Relaxed structures: P63/mmc Li3As(10-10) on F-43m BP(110)

2 cells of Li3As(10-10) on 5 of BP(110), with [1-210] along [001]; the film is strained by +4.2% and +3.3% in the plane and −0.7% along its normal. The learned potential PET-MAD placed the film on the substrate, for up to three pairs of terminations. DFT then relaxed up to 6 Å on each side of the interface, with the rest of the substrate held and the rest of the film rigid, and the same atoms of each slab alone.

The interface (24 As, 70 B, 72 Li and 70 P atoms), relaxed in r2SCAN+rVV10:
236
Lattice="0 4.527 0 -16.0052 0 0 0 0 57.6" pbc="T T F"
P -12.804 1.087 6.645
P -9.603 1.087 6.645
P -6.402 1.087 6.645
P -3.201 1.087 6.645
P 0 1.087 6.645
B -14.404 2.029 7.116
B -11.203 2.029 7.116
B -8.002 2.029 7.116
B -4.801 2.029 7.116
B -1.599 2.029 7.116
B -12.804 0.004 8.364
B -9.603 0.004 8.364
B -6.402 0.004 8.364
B -3.201 0.004 8.364
B 0 0.004 8.364
P -14.405 3.427 8.387
P -11.204 3.427 8.387
P -8.002 3.427 8.387
P -4.801 3.427 8.387
P -1.6 3.427 8.387
P -12.803 1.128 9.984
P -9.602 1.128 9.984
P -6.401 1.128 9.984
P -3.2 1.128 9.984
P 0.001 1.128 9.984
B -14.404 2.262 9.997
B -11.203 2.262 9.997
B -8.002 2.262 9.997
B -4.801 2.262 9.997
B -1.599 2.262 9.997
B -12.804 0 11.591
B -9.603 0 11.591
B -6.402 0 11.591
B -3.201 0 11.591
B 0 0 11.591
P -14.405 3.395 11.591
P -11.204 3.395 11.591
P -8.003 3.395 11.591
P -4.802 3.395 11.591
P -1.601 3.395 11.591
P -12.804 1.132 13.191
P -9.603 1.132 13.191
P -6.402 1.132 13.191
P -3.201 1.132 13.191
P 0 1.132 13.191
B -14.405 2.264 13.191
B -11.204 2.264 13.191
B -8.003 2.264 13.191
B -4.802 2.264 13.191
B -1.601 2.264 13.191
B -12.804 0 14.792
B -9.603 0 14.792
B -6.402 0 14.792
B -3.201 0 14.792
B 0 0 14.792
P -14.405 3.395 14.792
P -11.204 3.395 14.792
P -8.003 3.395 14.792
P -4.802 3.395 14.792
P -1.601 3.395 14.792
P -12.804 1.132 16.392
P -9.603 1.132 16.392
P -6.402 1.132 16.392
P -3.201 1.132 16.392
P 0 1.132 16.392
B -14.405 2.264 16.392
B -11.204 2.264 16.392
B -8.003 2.264 16.392
B -4.802 2.264 16.392
B -1.601 2.264 16.392
B -12.804 0 17.993
B -9.603 0 17.993
B -6.402 0 17.993
B -3.201 0 17.993
B 0 0 17.993
P -14.405 3.395 17.993
P -11.204 3.395 17.993
P -8.003 3.395 17.993
P -4.802 3.395 17.993
P -1.601 3.395 17.993
P -12.804 1.132 19.593
P -9.603 1.132 19.593
P -6.402 1.132 19.593
P -3.201 1.132 19.593
P 0 1.132 19.593
B -14.405 2.264 19.593
B -11.204 2.264 19.593
B -8.003 2.264 19.593
B -4.802 2.264 19.593
B -1.601 2.264 19.593
B -12.804 0 21.194
B -9.603 0 21.194
B -6.402 0 21.194
B -3.201 0 21.194
B 0 0 21.194
P -14.405 3.395 21.194
P -11.204 3.395 21.194
P -8.003 3.395 21.194
P -4.802 3.395 21.194
P -1.601 3.395 21.194
P -12.805 1.133 22.788
P -9.603 1.133 22.788
P -6.399 1.134 22.793
P -3.201 1.127 22.812
P -0.004 1.134 22.793
B -14.405 2.261 22.792
B -11.204 2.261 22.803
B -8.003 2.261 22.792
B -4.796 2.265 22.795
B -1.606 2.264 22.795
B -3.201 0 24.432
P -14.402 3.391 24.398
P -11.204 3.402 24.418
P -8.007 3.391 24.398
P -4.794 3.386 24.406
P -1.608 3.386 24.406
B -12.808 4.526 24.375
B -9.601 4.526 24.375
B -6.401 4.509 24.381
B -0.002 4.509 24.381
P -12.818 1.119 25.996
P -9.591 1.119 25.996
P -16.001 1.152 25.986
P -6.407 1.152 25.986
B -11.204 2.222 26.009
B -4.801 2.248 25.994
B -1.603 2.248 25.995
B -14.404 2.257 25.991
B -8.005 2.256 25.991
P -3.202 1.117 26.077
B -15.979 4.298 27.283
B -6.43 4.298 27.284
B -12.831 4.382 27.411
B -9.578 4.381 27.41
P -14.392 3.349 27.704
P -8.017 3.349 27.704
P -4.84 3.345 27.658
P -1.563 3.345 27.658
P -11.204 3.427 27.66
B -3.201 4.503 27.677
Li -11.206 0.928 28.697
Li -3.202 2.912 29.335
Li -5.689 1.501 29.421
Li -0.713 1.501 29.42
As -3.201 0.668 29.767
As -11.204 2.933 29.984
Li -14.067 2.658 30.052
Li -8.339 2.658 30.052
Li -12.612 0.402 31.148
Li -9.795 0.402 31.145
As -15.139 0.395 31.285
As -7.268 0.394 31.284
Li -4.814 4.384 31.416
Li -1.587 4.383 31.415
Li -3.2 2.102 32.263
Li -15.252 2.631 32.452
Li -7.152 2.631 32.452
Li -11.199 2.667 32.492
Li -13.873 0.375 33.639
As -11.203 0.397 33.61
Li -8.533 0.375 33.638
As -3.2 4.495 33.607
Li -5.939 0.337 33.752
Li -0.463 0.337 33.751
Li -12.53 2.579 34.939
Li -9.876 2.577 34.94
Li -4.527 2.579 34.939
Li -1.873 2.577 34.94
As -15.204 2.578 34.983
As -7.202 2.578 34.983
Li -15.204 0.315 36.207
Li -11.2 0.314 36.164
Li -7.202 0.315 36.207
Li -3.198 0.314 36.164
Li -13.878 2.582 37.428
As -11.203 2.577 37.388
Li -8.529 2.575 37.431
Li -5.876 2.582 37.428
As -3.2 2.577 37.388
Li -0.526 2.575 37.431
As -15.204 0.315 38.719
Li -12.53 0.315 38.675
Li -9.876 0.314 38.675
As -7.202 0.315 38.719
Li -4.527 0.315 38.675
Li -1.873 0.314 38.675
Li -15.204 2.578 39.942
Li -11.2 2.578 39.899
Li -7.202 2.578 39.942
Li -3.198 2.578 39.899
As -11.203 0.314 41.123
As -3.2 0.314 41.123
Li -13.878 0.318 41.163
Li -8.529 0.312 41.166
Li -5.876 0.318 41.163
Li -0.526 0.312 41.166
Li -12.53 2.579 42.41
Li -9.876 2.577 42.41
Li -4.527 2.579 42.41
Li -1.873 2.577 42.41
As -15.204 2.578 42.454
As -7.202 2.578 42.454
Li -11.2 0.314 43.634
Li -3.198 0.314 43.634
Li -15.204 0.315 43.677
Li -7.202 0.315 43.677
Li -13.878 2.582 44.899
As -11.203 2.577 44.858
Li -8.529 2.575 44.901
Li -5.876 2.582 44.899
As -3.2 2.577 44.858
Li -0.526 2.575 44.901
Li -12.533 0.317 46.139
Li -9.88 0.312 46.137
Li -4.53 0.317 46.139
Li -1.878 0.312 46.137
As -15.205 0.313 46.156
As -7.202 0.313 46.156
Li -15.202 2.577 47.352
Li -11.201 2.576 47.361
Li -7.2 2.577 47.352
Li -3.198 2.576 47.361
Li -13.889 0.316 48.575
Li -8.528 0.313 48.578
Li -5.886 0.316 48.575
Li -0.525 0.313 48.578
As -11.207 0.313 48.687
As -3.204 0.313 48.687
Li -12.64 2.579 49.722
Li -9.778 2.575 49.724
Li -4.638 2.579 49.722
Li -1.775 2.575 49.724
As -15.209 2.578 49.832
As -7.206 2.578 49.832
Li -15.199 0.313 51.037
Li -7.197 0.313 51.037

The strained slab of P63/mmc Li3As(10-10) alone (24 As and 72 Li atoms), relaxed in r2SCAN+rVV10:
96
Lattice="0 4.527 0 -16.0052 0 0 0 0 35.84" pbc="T T F"
Li -11.199 0.284 6.788
Li -3.196 0.284 6.788
As -11.201 2.548 7.967
As -3.199 2.548 7.967
Li -13.777 2.548 8.106
Li -8.627 2.548 8.106
Li -5.774 2.548 8.106
Li -0.624 2.548 8.106
As -15.202 0.284 9.134
As -7.2 0.284 9.134
Li -12.519 0.285 9.249
Li -4.516 0.285 9.249
Li -9.883 0.284 9.251
Li -1.881 0.284 9.251
Li -15.201 2.547 10.467
Li -11.2 2.548 10.46
Li -7.199 2.547 10.467
Li -3.198 2.548 10.46
Li -13.879 0.285 11.688
As -11.2 0.284 11.675
Li -8.523 0.284 11.688
Li -5.876 0.285 11.688
As -3.198 0.284 11.675
Li -0.52 0.284 11.688
Li -12.527 2.548 12.939
Li -9.873 2.547 12.939
Li -4.525 2.548 12.939
Li -1.871 2.547 12.939
As -15.202 2.548 12.983
As -7.199 2.548 12.983
Li -15.201 0.285 14.206
Li -11.197 0.284 14.163
Li -7.199 0.285 14.206
Li -3.195 0.284 14.163
As -11.2 2.547 15.388
Li -8.526 2.545 15.431
As -3.198 2.547 15.388
Li -0.523 2.545 15.431
Li -13.875 2.552 15.428
Li -5.873 2.552 15.428
As -15.202 0.284 16.718
Li -12.527 0.285 16.674
Li -9.873 0.283 16.674
As -7.199 0.284 16.718
Li -4.525 0.285 16.674
Li -1.871 0.283 16.674
Li -15.201 2.548 17.941
Li -11.197 2.547 17.898
Li -7.199 2.548 17.941
Li -3.195 2.547 17.898
As -11.2 0.283 19.123
As -3.198 0.283 19.123
Li -13.875 0.288 19.163
Li -8.526 0.281 19.166
Li -5.873 0.288 19.163
Li -0.523 0.281 19.166
Li -12.527 2.548 20.409
Li -9.873 2.547 20.41
Li -4.525 2.548 20.409
Li -1.871 2.547 20.41
As -15.202 2.548 20.453
As -7.199 2.548 20.453
Li -11.197 0.284 21.634
Li -3.195 0.284 21.634
Li -15.201 0.285 21.677
Li -7.199 0.285 21.677
As -11.2 2.547 22.858
Li -8.526 2.545 22.901
As -3.198 2.547 22.858
Li -0.523 2.545 22.901
Li -13.875 2.552 22.898
Li -5.873 2.552 22.898
Li -12.53 0.286 24.138
Li -9.877 0.282 24.137
Li -4.527 0.286 24.138
Li -1.875 0.282 24.137
As -15.202 0.283 24.156
As -7.199 0.283 24.156
Li -15.2 2.546 25.352
Li -11.198 2.545 25.361
Li -7.197 2.546 25.352
Li -3.195 2.545 25.361
Li -13.886 0.286 26.575
Li -8.525 0.282 26.578
Li -5.883 0.286 26.575
Li -0.523 0.282 26.578
As -11.204 0.283 26.687
As -3.201 0.283 26.687
Li -12.637 2.549 27.722
Li -9.775 2.545 27.723
Li -4.635 2.549 27.722
Li -1.772 2.545 27.723
As -15.206 2.548 27.832
As -7.204 2.548 27.832
Li -15.197 0.283 29.037
Li -7.194 0.283 29.037
